Relaxed point defects in GaN3H9F3 (P21/c)

Each is one defect in a periodic cell, named by the atoms that it adds and removes. Nearby atoms may have rearranged, and its site needn't be the most stable one. Unless it was free, the lattice is the bulk crystal's, which may come from another functional.

One N vacancy (F24Ga8H72N23, charge +1), relaxed in r2SCAN+rVV10:
127
Lattice="0.088 7.2219 -8.0618 -0.088 7.2219 8.0618 8.4005 7.2219 -0.007" pbc="T T T"
Ga 0.126 7.25 -8.052
F 0.778 6.954 -6.233
N 4.955 10.669 -6.153
H 4.515 9.902 -5.634
H 4.778 11.503 -5.582
H 2.136 11.354 -5.266
H 0.792 7.939 -4.883
H 8.258 13.303 -4.904
F 5.892 15.103 -4.667
H 2.332 11.166 -4.568
H 6.785 12.872 -4.295
Ga 0.047 3.66 -4.053
F 4.921 12.62 -4.057
N 7.796 12.808 -4.134
N 0.892 8.479 -3.999
F 3.599 8.927 -3.998
H 1.896 8.758 -3.942
Ga 8.099 17.164 -3.861
H 6.333 9.41 -3.817
H 5.902 10.995 -3.614
F 2.754 6.409 -3.379
N 6.606 10.295 -3.368
H 7.962 13.323 -3.263
H 0.682 7.856 -3.209
H 3.672 10.148 -2.569
F 0.561 11.007 -2.635
H 4.022 11.739 -2.563
H 6.551 10.177 -2.348
F 0.667 3.891 -2.218
H 6.189 17.295 -2.201
N 4.997 7.387 -2.126
H 5.998 7.613 -2.073
N 4.904 14.589 -2.133
H 5.925 14.714 -2.145
N 3.565 11.005 -2.009
H 2.565 11.222 -2.028
H 2.44 3.867 -1.867
F 7.827 14.741 -1.894
H 1.971 6.531 -1.668
H 1.975 13.891 -1.703
H 4.868 6.539 -1.557
H 4.492 8.127 -1.627
H 4.739 13.747 -1.567
H 4.502 15.361 -1.591
H 8.335 12.001 -0.861
H 8.358 19.23 -0.885
H 0.247 9.743 -0.779
H 0.362 2.525 -0.727
N 1.878 6.721 -0.663
N 1.889 13.982 -0.677
F 5.91 10.145 -0.617
F 5.867 17.378 -0.637
H 2.556 7.459 -0.446
H 2.559 14.708 -0.4
H 6.861 19.587 -0.292
H 2.167 5.861 -0.166
H 2.191 13.094 -0.249
F 4.937 5.412 -0.085
Ga 4.199 10.817 -0.081
H 6.9 12.297 -0.094
N 7.906 12.49 -0.06
F 4.909 12.616 -0.059
N 7.868 19.709 -0.127
Ga 4.17 3.635 0.023
Ga 0.009 7.261 -0.034
F 3.519 9.01 -0.035
N 0.584 2.012 0.134
N 0.543 9.241 0.058
H 1.555 9.39 0.144
F 3.518 16.25 0.069
H 6.252 8.59 0.227
H 6.218 15.844 0.185
H 1.593 2.139 0.279
H 5.897 6.98 0.422
H 5.869 14.229 0.368
F 2.511 11.497 0.512
F 2.526 4.344 0.635
N 6.536 14.965 0.617
N 6.564 7.717 0.68
H 8.063 19.184 0.735
H 8.278 12.052 0.786
H 0.121 2.508 0.901
H 0.097 9.714 0.86
H 3.671 7.795 1.526
H 4.054 13.461 1.544
H 3.751 6.163 1.647
H 3.723 15.06 1.582
H 6.483 15.078 1.638
H 6.468 7.825 1.7
F 0.594 7.113 1.828
H 5.837 10.414 1.844
N 4.835 10.622 1.862
H 5.887 17.748 1.921
H 2.398 6.954 2.143
N 3.427 7.003 2.132
H 2.6 13.998 2.11
N 3.61 14.188 2.117
F 7.723 17.87 2.173
H 1.857 11.534 2.267
H 4.376 9.873 2.392
H 4.744 11.471 2.431
F 7.849 10.675 2.546
H 0.374 8.443 3.247
H 8.312 13.656 3.152
N 1.813 11.415 3.287
F 5.955 15.1 3.386
H 2.484 10.678 3.519
H 2.139 12.278 3.746
H 6.953 12.901 3.834
Ga 4.09 7.172 4.028
F 3.507 9.039 4.048
F 5.124 12.597 3.969
N 7.912 13.234 4.017
Ga 4.301 14.385 4.023
N 0.607 8.96 4.098
H 1.622 8.861 4.217
H 0.14 5.274 4.353
H 5.686 9.356 4.366
H 5.807 11.019 4.51
F 2.419 6.576 4.68
N 6.213 10.12 4.82
H 7.847 13.924 4.787
H 0.17 8.499 4.901
H 3.581 10.203 5.572
H 3.719 11.835 5.679
N 3.381 11.008 6.177
F 7.715 14.785 6.238

One N vacancy (F24Ga8H72N23, charge -1), relaxed in r2SCAN+rVV10:
127
Lattice="0.088 7.2219 -8.0618 -0.088 7.2219 8.0618 8.4005 7.2219 -0.007" pbc="T T T"
F 0.736 6.966 -6.251
N 4.975 10.685 -6.19
H 4.516 9.943 -5.644
H 4.848 11.54 -5.631
H 0.225 8.393 -4.913
H 8.364 13.326 -4.863
F 5.93 15.178 -4.692
N 1.965 11.359 -4.552
F 3.597 9.039 -4.291
H 6.867 12.945 -4.273
H 2.628 10.638 -4.247
F 4.982 12.701 -4.222
N 0.54 8.864 -4.063
H 2.242 12.243 -4.102
N 7.874 12.837 -4.101
H 1.548 8.699 -4.013
Ga 8.419 10.865 -4.019
H 6.254 9.482 -3.779
H 5.843 11.067 -3.54
F 2.584 6.618 -3.432
H 0.125 8.371 -3.262
N 6.551 10.356 -3.323
H 8.065 13.352 -3.235
H 6.494 17.453 -2.404
H 6.499 10.224 -2.299
F 0.67 3.851 -2.195
N 4.917 7.541 -2.196
H 5.945 7.608 -2.175
H 2.469 8.901 -2.151
F 0.525 11.032 -2.17
N 4.951 14.568 -2.156
H 5.972 14.702 -2.138
H 2.115 9.542 -2.039
H 2.465 3.943 -1.913
F 7.814 14.697 -1.838
H 1.981 6.637 -1.681
H 4.546 8.377 -1.734
H 1.933 13.738 -1.714
H 4.685 6.749 -1.586
H 3.863 11.131 -1.591
H 4.771 13.699 -1.637
H 4.536 15.319 -1.596
H 0.362 2.463 -0.796
H 0.406 9.779 -0.763
H 8.332 12.032 -0.836
H 8.264 19.175 -0.843
N 1.922 6.754 -0.66
N 1.859 13.859 -0.695
F 5.862 17.425 -0.681
F 6.078 10.174 -0.565
H 2.606 7.478 -0.412
H 2.553 14.568 -0.447
H 2.147 12.971 -0.25
H 2.206 5.873 -0.209
H 6.882 12.424 -0.155
H 6.794 19.595 -0.229
F 4.853 5.469 -0.091
Ga 4.274 10.898 -0.099
N 7.898 12.54 -0.054
N 7.803 19.688 -0.076
Ga 4.189 3.643 -0.012
Ga 0.047 7.288 0.001
Ga 0.007 14.421 -0.006
F 3.523 16.262 0.002
N 0.59 1.952 0.063
F 3.635 9.022 0.133
N 0.62 9.255 0.095
F 5.028 12.765 0.097
H 1.601 2.063 0.193
H 6.289 8.653 0.219
H 1.628 9.383 0.24
H 6.285 15.918 0.184
H 5.851 7.056 0.386
H 5.912 14.308 0.41
N 6.585 15.049 0.646
F 2.528 4.308 0.668
N 6.551 7.752 0.657
F 2.578 11.544 0.696
H 0.134 2.464 0.83
H 8.138 12.026 0.801
H 7.999 19.182 0.793
H 0.144 9.731 0.871
H 3.651 7.923 1.518
H 3.975 13.473 1.491
H 3.646 15.073 1.515
H 3.849 6.3 1.606
H 6.463 7.858 1.677
H 6.516 15.176 1.665
F 0.65 7.085 1.847
H 5.978 10.64 1.834
N 4.952 10.72 1.832
H 5.9 17.728 1.884
H 2.44 6.99 2.126
N 3.464 7.101 2.113
H 2.511 14.031 2.057
N 3.525 14.207 2.051
F 7.819 10.711 2.169
F 7.709 17.859 2.214
H 4.577 9.903 2.317
H 1.903 11.487 2.342
H 4.724 11.528 2.417
H 1.995 4.238 2.493
H 0.315 8.385 3.249
H 8.317 13.343 3.201
N 1.811 11.375 3.365
F 5.9 15.111 3.366
H 2.493 10.656 3.623
H 2.106 12.258 3.806
H 6.819 12.975 3.773
N 7.82 12.844 3.95
Ga -0.037 3.641 4.04
Ga 4.166 7.251 4.002
F 4.845 12.668 4.031
Ga 4.18 14.483 3.951
N 0.501 8.892 4.122
F 3.499 9.075 4.102
H 6.158 9.484 4.187
H 1.505 8.772 4.29
H 5.792 11.092 4.402
F 2.471 6.636 4.635
N 6.464 10.357 4.639
H 8.003 13.345 4.826
H 0.016 8.383 4.874
H 3.587 10.213 5.582
H 3.809 11.831 5.637
N 3.401 11.047 6.155
F 7.677 14.651 6.223

Ge in place of one Ga atom (F24Ga7GeH72N24, charge -1), relaxed in r2SCAN+rVV10:
128
Lattice="0.088 7.2219 -8.0618 -0.088 7.2219 8.0618 8.4005 7.2219 -0.007" pbc="T T T"
N 4.927 10.681 -6.163
F 0.625 7.091 -6.074
H 4.506 9.912 -5.63
H 4.795 11.523 -5.588
H 8.311 13.296 -4.882
H 0.412 8.376 -4.8
F 6.003 15.211 -4.803
N 1.931 11.37 -4.673
H 2.602 10.642 -4.413
H 2.246 12.267 -4.269
H 6.829 12.876 -4.284
F 4.965 12.68 -4.184
Ga 4.191 7.199 -4.053
N 7.837 12.767 -4.131
F 3.539 9.038 -4
Ga 8.412 10.804 -4.038
Ga 0.079 10.879 -3.953
N 0.6 8.896 -3.931
H 1.606 8.78 -3.769
H 6.255 9.4 -3.807
H 5.868 11.002 -3.592
F 2.504 6.524 -3.42
N 6.545 10.276 -3.347
H 8.041 13.259 -3.254
H 0.126 8.386 -3.174
H 3.842 10.27 -2.48
H 6.49 10.137 -2.329
H 3.996 11.907 -2.297
N 5.043 14.705 -2.31
H 6.494 17.433 -2.295
F 0.623 3.875 -2.211
N 4.843 7.385 -2.16
H 5.875 7.53 -2.151
F 0.775 11.01 -2.159
H 6.03 14.436 -2.236
H 2.345 3.864 -1.912
N 3.634 11.058 -1.858
H 5 15.659 -1.946
H 2.607 11.144 -1.845
H 2.318 13.723 -1.787
F 7.81 14.593 -1.833
H 1.913 6.59 -1.717
H 4.419 14.129 -1.668
H 4.675 6.546 -1.594
H 4.422 8.157 -1.636
N 2.936 13.733 -0.977
H 0.42 9.722 -0.791
H 8.348 11.997 -0.796
H 8.205 19.006 -0.76
H 0.187 2.634 -0.712
N 1.882 6.732 -0.698
F 5.662 17.253 -0.686
F 5.947 10.086 -0.61
H 2.563 7.466 -0.488
H 2.8 14.638 -0.528
H 2.613 13.019 -0.325
H 6.634 19.256 -0.311
H 2.191 5.867 -0.234
F 4.772 5.394 -0.105
H 6.898 12.345 -0.071
Ge 0.096 14.424 -0.057
Ga 4.063 3.603 0.024
Ga 0.026 7.23 0.016
F 3.55 9.004 -0.049
N 7.915 12.485 -0.005
N 7.603 19.425 -0.048
H 6.297 8.519 0.124
N 0.587 9.199 0.076
Ga 4.298 10.8 0.052
N 0.412 2.162 0.165
F 5.127 12.517 0.208
H 6.213 15.81 0.194
F 3.298 16.326 0.234
H 1.417 2.273 0.313
H 5.974 6.886 0.319
H 1.589 9.317 0.259
H 5.89 14.197 0.409
N 6.601 7.649 0.586
F 2.45 4.392 0.682
F 2.608 11.435 0.679
N 6.542 14.951 0.654
H 0.091 9.687 0.833
H 7.761 18.928 0.83
H 8.322 9.854 0.924
H 8.195 12.001 0.851
H 3.726 7.929 1.393
H 3.956 6.317 1.475
H 3.558 15.075 1.549
H 6.533 7.771 1.607
H 3.828 13.459 1.605
H 6.456 15.078 1.672
F 0.683 7.067 1.84
H 5.855 17.734 1.886
H 2.548 6.981 2.039
N 3.569 7.111 1.994
H 5.93 10.425 1.992
N 4.909 10.539 1.959
H 2.381 14.103 2.126
N 3.405 14.236 2.123
F 7.646 17.698 2.233
F 7.69 10.755 2.306
H 1.844 11.471 2.307
H 1.892 4.241 2.366
H 4.483 9.792 2.513
H 4.725 11.402 2.484
H 0.345 8.356 3.259
N 1.772 11.346 3.326
H 8.362 13.359 3.319
F 5.774 15.1 3.357
H 2.466 10.631 3.562
H 2.057 12.227 3.777
H 6.844 12.961 3.796
Ga 4.234 7.297 3.899
F 3.506 9.101 3.988
F 4.794 12.607 3.99
N 7.833 12.863 4.048
N 0.509 8.855 4.14
H 1.503 8.709 4.335
H 6.24 9.494 4.271
F 2.505 6.646 4.385
H 5.829 11.085 4.5
N 6.509 10.362 4.756
H -0.027 8.367 4.879
H 7.935 13.401 4.917
H 3.488 10.145 5.604
H 3.688 11.759 5.662
F 7.423 14.845 6.085
N 3.283 10.972 6.177

Ge in place of one Ga atom (F24Ga7GeH72N24, atomic moments summing to 0.9 μB), loosely relaxed in r2SCAN+rVV10:
128
Lattice="0.088 7.2219 -8.0618 -0.088 7.2219 8.0618 8.4005 7.2219 -0.007" pbc="T T T"
F 0.728 7.002 -6.242
N 4.98 10.654 -6.168
H 4.567 9.882 -5.638
H 4.809 11.492 -5.601
H 0.424 8.353 -4.852
H 8.38 13.312 -4.862
N 1.902 11.379 -4.719
F 5.926 15.108 -4.668
H 2.595 10.666 -4.478
H 2.189 12.261 -4.269
H 6.893 12.932 -4.267
F 4.92 12.629 -4.08
N 7.898 12.812 -4.103
N 0.617 8.864 -3.983
F 3.576 9.104 -4.041
H 1.621 8.749 -3.821
H 6.3 9.45 -3.798
H 5.906 11.052 -3.604
F 2.494 6.562 -3.416
N 6.588 10.331 -3.352
H 0.139 8.361 -3.223
H 8.094 13.321 -3.234
H 3.712 10.19 -2.492
H 3.892 11.807 -2.423
H 6.523 10.214 -2.331
H 6.542 17.389 -2.336
F 0.695 3.814 -2.207
F 0.692 11.029 -2.204
N 4.941 14.622 -2.136
H 5.966 14.744 -2.138
N 4.964 7.438 -1.997
H 5.987 7.561 -2.032
H 2.501 3.929 -1.908
N 3.512 11.009 -1.906
H 2.484 11.105 -1.907
F 7.78 14.669 -1.838
H 1.921 6.576 -1.694
H 1.906 13.796 -1.729
H 4.765 13.787 -1.563
H 4.541 15.404 -1.609
H 4.786 6.586 -1.45
H 4.554 8.216 -1.472
H 0.382 2.485 -0.803
H 0.374 9.707 -0.795
H 8.33 11.972 -0.843
H 8.324 19.192 -0.839
N 1.867 6.7 -0.674
N 1.857 13.921 -0.709
F 5.879 10.155 -0.633
F 5.888 17.393 -0.634
H 2.544 14.644 -0.478
H 2.55 7.424 -0.434
H 6.84 12.353 -0.253
H 2.157 13.045 -0.259
H 2.161 5.822 -0.222
H 6.837 19.576 -0.244
N 7.844 12.473 -0.087
F 4.893 12.647 -0.059
N 7.842 19.697 -0.083
Ga 4.205 3.618 -0.006
F 4.884 5.43 -0.014
Ga 0.003 7.225 0
F 3.519 9.027 0.049
Ga 4.205 10.839 -0.004
F 3.529 16.247 0.002
N 0.574 1.978 0.068
N 0.565 9.199 0.076
H 1.58 2.095 0.228
H 6.255 8.63 0.244
H 1.569 9.317 0.243
H 6.246 15.849 0.211
H 5.86 14.247 0.424
H 5.869 7.03 0.461
F 2.523 4.281 0.625
F 2.529 11.518 0.622
N 6.556 7.753 0.692
N 6.541 14.972 0.663
H 0.094 2.482 0.825
H 0.079 9.7 0.832
H 8.035 11.967 0.785
H 8.036 19.191 0.789
H 3.625 15.088 1.424
H 3.642 7.878 1.548
H 3.847 13.457 1.468
H 3.862 6.262 1.598
H 6.509 7.875 1.713
H 6.489 15.096 1.684
F 0.629 7.005 1.83
H 5.927 10.563 1.892
N 4.9 10.659 1.892
H 5.915 17.745 1.898
H 2.417 14.126 2.019
N 3.441 14.245 1.981
H 2.44 6.927 2.128
N 3.464 7.046 2.124
F 7.722 10.642 2.19
F 7.722 17.859 2.195
H 1.871 4.278 2.323
H 1.889 11.46 2.321
H 4.522 9.858 2.407
H 4.701 11.475 2.483
H 0.317 8.354 3.22
H 8.269 13.309 3.208
N 1.826 11.343 3.341
F 5.932 15.131 3.398
H 2.511 10.624 3.592
H 2.116 12.225 3.785
H 6.789 12.913 3.812
Ga -0.04 3.612 4.029
Ga 4.157 7.221 4.026
Ga -0.038 10.837 4.03
F 4.838 12.535 4.032
N 7.795 12.805 3.97
Ge 4.165 14.451 4.023
N 0.516 8.861 4.089
F 3.483 9.036 4.064
H 1.521 8.741 4.251
H 6.224 9.407 4.256
H 5.818 11.003 4.465
F 2.474 6.557 4.653
N 6.511 10.288 4.705
H 0.034 8.362 4.849
H 7.988 13.315 4.839
H 3.599 10.172 5.59
H 3.853 11.78 5.614
N 3.435 11.016 6.153
F 7.688 14.671 6.225
Ga -0.082 7.227 8.058

Ge in place of one Ga atom (F24Ga7GeH72N24, charge +1), loosely relaxed in r2SCAN+rVV10:
128
Lattice="0.088 7.2219 -8.0618 -0.088 7.2219 8.0618 8.4005 7.2219 -0.007" pbc="T T T"
Ga 0.089 7.223 -8.055
F 0.808 7.019 -6.248
N 5.036 10.747 -6.189
H 4.642 9.951 -5.685
H 4.848 11.567 -5.599
H 0.407 8.355 -4.851
H 8.409 13.31 -4.889
N 1.907 11.357 -4.713
F 5.919 15.125 -4.666
H 2.602 10.653 -4.468
H 2.195 12.24 -4.264
H 6.907 12.938 -4.33
F 4.927 12.635 -4.092
N 7.907 12.812 -4.142
N 0.574 8.853 -3.969
F 3.631 8.953 -3.983
H 1.567 8.73 -3.766
H 6.257 9.505 -3.785
H 5.911 11.113 -3.586
F 2.63 6.612 -3.433
N 6.573 10.369 -3.339
H 8.075 13.318 -3.264
H 0.066 8.352 -3.226
H 3.754 10.251 -2.466
H 3.871 11.876 -2.418
H 6.51 10.247 -2.317
H 6.514 17.411 -2.337
F 0.682 3.861 -2.21
N 4.913 7.381 -2.179
H 5.946 7.508 -2.159
F 0.692 11.028 -2.211
N 4.954 14.605 -2.132
H 5.985 14.671 -2.145
H 2.43 3.818 -1.879
H 2.482 11.127 -1.907
N 3.513 11.068 -1.901
F 7.791 14.618 -1.854
H 1.871 6.526 -1.663
H 4.489 8.158 -1.65
H 1.938 13.813 -1.719
H 4.737 6.534 -1.607
H 4.614 15.426 -1.626
H 4.734 13.802 -1.532
H 0.361 2.486 -0.809
H 0.366 9.7 -0.82
H 8.304 11.978 -0.821
H 8.348 19.19 -0.823
N 1.862 6.679 -0.653
N 1.859 13.936 -0.699
F 5.857 17.358 -0.662
F 5.887 10.179 -0.648
H 2.548 7.413 -0.453
H 2.537 14.661 -0.446
H 6.852 19.57 -0.252
F 4.868 5.435 -0.197
H 2.164 5.81 -0.19
H 6.826 12.36 -0.206
H 2.153 13.058 -0.247
F 3.553 9.002 -0.071
N 7.833 12.477 -0.054
N 7.855 19.69 -0.07
Ga 4.206 3.616 -0.004
N 0.57 9.191 0.047
Ga 4.198 10.846 0.001
Ga 8.398 14.443 -0.012
N 0.548 1.977 0.062
F 4.85 12.663 0.06
H 1.551 2.097 0.243
H 6.249 8.61 0.238
H 1.577 9.308 0.197
H 6.239 15.858 0.18
F 3.536 16.234 0.186
H 5.865 7.006 0.436
H 5.855 14.254 0.444
F 2.52 11.488 0.637
N 6.541 14.988 0.645
F 2.539 4.309 0.654
N 6.542 7.732 0.691
H 0.055 2.477 0.814
H 0.099 9.689 0.813
H 8.035 11.966 0.812
H 8.042 19.181 0.801
H 3.67 7.863 1.522
H 3.787 6.238 1.617
H 3.911 13.508 1.64
H 3.666 15.132 1.594
H 6.463 7.854 1.711
H 6.529 15.142 1.654
F 0.612 7.05 1.845
H 5.92 10.537 1.898
N 4.889 10.599 1.89
H 5.975 17.848 1.87
H 2.418 6.997 2.136
N 3.448 7.06 2.123
H 2.455 14.161 2.148
F 7.71 10.637 2.203
N 3.489 14.287 2.167
F 7.723 17.806 2.204
H 1.886 4.255 2.328
H 1.893 11.419 2.308
H 4.529 9.792 2.408
H 4.65 11.416 2.455
H 8.335 13.315 3.216
H 0.327 8.35 3.256
N 1.831 11.297 3.33
F 5.766 15.054 3.424
H 2.493 10.553 3.576
H 2.147 12.161 3.775
H 6.834 12.937 3.757
Ga -0.043 3.612 4.031
Ga 4.15 7.234 4.028
Ga -0.043 10.835 4.028
F 4.772 12.711 3.972
N 7.827 12.814 3.96
Ge 4.156 14.443 4.026
N 0.496 8.856 4.134
F 3.475 9.031 4.082
H 1.496 8.729 4.321
H 6.206 9.426 4.254
H 5.799 11.013 4.458
F 2.484 6.54 4.657
N 6.494 10.309 4.705
H 7.995 13.311 4.841
H -0.006 8.357 4.881
H 3.556 10.098 5.589
H 3.762 11.714 5.675
N 3.368 10.919 6.18
F 7.594 14.649 6.238

Ge in place of one Ga atom (F24Ga7GeH72N24, charge +1), loosely relaxed in HSE06:
128
Lattice="0.088 7.2219 -8.0618 -0.088 7.2219 8.0618 8.4005 7.2219 -0.007" pbc="T T T"
F 0.801 7.035 -6.241
N 5.063 10.748 -6.209
H 4.681 9.948 -5.713
H 4.87 11.562 -5.617
H 8.415 13.305 -4.894
H 0.415 8.361 -4.84
N 1.907 11.342 -4.706
F 5.885 15.163 -4.698
H 2.589 10.632 -4.46
H 2.199 12.215 -4.251
H 6.918 12.925 -4.341
F 4.954 12.652 -4.141
N 7.915 12.81 -4.15
N 0.574 8.856 -3.961
Ga 0.048 10.837 -4.017
Ga 4.25 14.447 -4.031
F 3.609 8.944 -3.95
H 1.562 8.743 -3.751
H 6.25 9.533 -3.798
H 5.919 11.138 -3.599
F 2.666 6.582 -3.407
N 6.569 10.39 -3.351
H 8.078 13.312 -3.275
H 0.066 8.357 -3.223
H 3.733 10.256 -2.452
H 3.836 11.877 -2.389
H 6.502 10.265 -2.333
H 6.508 17.423 -2.35
F 0.664 3.852 -2.204
N 4.937 7.369 -2.198
H 5.967 7.49 -2.186
F 0.681 11.027 -2.206
N 4.982 14.59 -2.153
H 6.009 14.64 -2.172
H 2.407 3.807 -1.851
H 2.464 11.116 -1.884
N 3.491 11.063 -1.884
F 7.804 14.603 -1.868
H 4.527 8.149 -1.676
H 1.944 13.826 -1.704
H 4.662 15.421 -1.66
H 1.875 6.53 -1.647
H 4.763 6.529 -1.623
H 4.752 13.8 -1.547
H 0.355 2.481 -0.805
H 0.364 9.696 -0.818
H 8.301 11.984 -0.82
H 8.351 19.198 -0.825
F 5.85 10.157 -0.676
N 1.862 13.952 -0.689
F 5.815 17.323 -0.693
N 1.863 6.69 -0.643
H 2.536 7.429 -0.446
H 2.528 14.682 -0.435
H 6.862 19.582 -0.254
F 4.897 5.42 -0.233
H 2.169 5.83 -0.172
H 6.832 12.372 -0.202
H 2.158 13.082 -0.234
N 7.836 12.479 -0.053
N 7.861 19.693 -0.072
Ga 4.191 3.605 -0.001
F 3.529 9.005 -0.041
N 0.567 9.189 0.045
Ga 4.202 10.835 -0.012
F 4.875 12.662 0.033
Ga 0.004 14.443 0
Ga 8.399 14.448 -0.011
N 0.541 1.974 0.062
H 1.541 2.085 0.243
H 6.244 8.586 0.224
H 1.571 9.295 0.193
H 6.233 15.837 0.162
F 3.507 16.247 0.224
H 5.875 6.985 0.425
H 5.866 14.238 0.436
N 6.54 14.978 0.633
F 2.586 4.346 0.684
N 6.541 7.716 0.679
F 2.549 11.511 0.668
H 0.052 2.469 0.814
H 0.102 9.684 0.811
H 8.039 11.971 0.809
H 8.048 19.187 0.794
H 3.65 7.867 1.538
H 3.639 15.137 1.614
H 6.528 15.137 1.637
H 3.74 6.245 1.652
H 6.458 7.841 1.694
H 3.875 13.517 1.666
H 5.997 17.86 1.842
F 0.599 7.064 1.857
N 4.911 10.604 1.875
H 5.938 10.55 1.875
N 3.419 7.077 2.144
H 2.393 7.028 2.164
F 7.72 10.638 2.196
H 2.434 14.177 2.176
N 3.464 14.297 2.189
F 7.739 17.816 2.194
H 1.893 4.244 2.34
H 1.9 11.402 2.325
H 4.565 9.79 2.379
H 4.668 11.412 2.442
H 8.336 13.311 3.214
H 0.325 8.355 3.266
N 1.834 11.278 3.342
F 5.742 15.086 3.397
H 2.483 10.53 3.591
H 6.84 12.925 3.742
H 2.152 12.135 3.789
F 4.79 12.724 3.94
N 7.828 12.811 3.952
Ge 4.159 14.443 4.027
Ga 8.354 18.055 4.015
N 0.488 8.857 4.142
F 3.448 9.014 4.131
H 6.202 9.452 4.241
H 1.485 8.742 4.332
H 5.812 11.035 4.451
F 2.514 6.503 4.688
N 6.495 10.325 4.696
H 7.986 13.306 4.831
H -0.012 8.362 4.886
H 3.533 10.105 5.608
H 3.722 11.719 5.703
N 3.341 10.919 6.199
F 7.602 14.632 6.236

Ge in place of one Ga atom (F24Ga7GeH72N24, atomic moments summing to 0.9 μB), loosely relaxed in HSE06:
128
Lattice="0.088 7.2219 -8.0618 -0.088 7.2219 8.0618 8.4005 7.2219 -0.007" pbc="T T T"
F 0.715 7.022 -6.232
N 4.999 10.654 -6.182
H 4.604 9.871 -5.664
H 4.819 11.482 -5.609
H 8.376 13.306 -4.87
H 0.426 8.36 -4.837
N 1.901 11.363 -4.71
F 5.896 15.144 -4.695
H 2.582 10.643 -4.469
H 2.193 12.235 -4.256
H 6.894 12.917 -4.28
F 4.946 12.64 -4.123
N 7.895 12.81 -4.113
Ga 0.054 3.62 -4.031
N 0.616 8.867 -3.972
F 3.559 9.1 -4.003
Ga 0.051 10.832 -4.029
Ga 4.257 14.444 -4.038
H 1.617 8.763 -3.81
H 6.298 9.471 -3.814
H 5.918 11.07 -3.613
F 2.51 6.538 -3.38
N 6.588 10.343 -3.362
H 0.142 8.367 -3.214
H 8.086 13.315 -3.247
H 3.693 10.197 -2.478
H 3.858 11.811 -2.394
H 6.52 10.221 -2.348
H 6.537 17.4 -2.35
F 0.684 3.824 -2.2
F 0.681 11.032 -2.197
N 4.967 14.606 -2.154
H 5.988 14.712 -2.164
H 6.006 7.532 -2.052
N 4.986 7.421 -2.012
H 2.486 3.919 -1.89
N 3.491 11.006 -1.889
H 2.467 11.096 -1.883
F 7.789 14.648 -1.851
H 1.925 6.587 -1.675
H 1.91 13.803 -1.711
H 4.781 13.786 -1.573
H 4.585 15.4 -1.643
H 4.799 6.583 -1.456
H 4.589 8.21 -1.505
H 0.373 2.48 -0.802
H 0.37 9.702 -0.796
H 8.332 11.979 -0.839
H 8.321 19.2 -0.838
N 1.869 6.715 -0.661
F 5.857 10.128 -0.665
N 1.855 13.934 -0.696
F 5.863 17.359 -0.663
H 2.53 14.662 -0.468
H 2.538 7.445 -0.422
H 2.166 5.845 -0.205
H 6.849 12.364 -0.249
H 2.16 13.067 -0.242
H 6.842 19.588 -0.24
N 7.85 12.474 -0.082
F 4.914 12.636 -0.087
N 7.844 19.699 -0.081
Ga 4.207 3.62 -0.008
F 4.908 5.417 -0.043
Ga 0.001 7.224 -0.004
Ga 4.202 10.84 -0.004
F 3.504 16.255 0.028
N 0.566 1.974 0.064
F 3.497 9.036 0.073
N 0.561 9.197 0.071
H 1.569 2.084 0.223
H 6.249 8.606 0.228
H 1.562 9.306 0.237
H 6.243 15.824 0.193
H 5.872 14.224 0.413
H 5.879 7.009 0.452
F 2.552 4.311 0.651
N 6.554 7.738 0.681
F 2.557 11.543 0.652
N 6.541 14.955 0.65
H 0.09 2.472 0.822
H 0.079 9.693 0.827
H 8.04 11.967 0.784
H 8.038 19.195 0.786
H 3.609 15.092 1.438
H 3.812 13.464 1.495
H 3.822 6.268 1.63
H 3.628 7.883 1.56
H 6.5 7.866 1.696
H 6.484 15.086 1.665
F 0.619 7.023 1.837
H 5.946 10.573 1.868
N 4.923 10.662 1.876
H 5.931 17.761 1.874
H 2.399 14.15 2.04
N 3.42 14.258 1.999
N 3.44 7.063 2.141
H 2.419 6.958 2.151
F 7.734 10.637 2.184
F 7.731 17.856 2.185
H 1.877 4.265 2.337
H 1.896 11.457 2.336
H 4.557 9.855 2.378
H 4.721 11.469 2.471
H 0.322 8.362 3.236
H 8.264 13.303 3.2
N 1.827 11.336 3.351
F 5.91 15.154 3.366
H 2.498 10.61 3.603
H 2.119 12.208 3.801
H 6.791 12.899 3.799
F 4.854 12.549 3.999
N 7.793 12.802 3.959
Ge 4.166 14.445 4.021
N 0.517 8.866 4.102
F 3.46 9.027 4.11
H 6.22 9.431 4.243
H 1.519 8.758 4.265
H 5.83 11.024 4.457
F 2.511 6.523 4.68
N 6.512 10.303 4.697
H 7.982 13.311 4.824
H 0.037 8.37 4.859
H 3.589 10.183 5.6
H 3.822 11.79 5.643
N 3.417 11.016 6.167
F 7.696 14.651 6.224
Ga -0.082 7.226 8.049
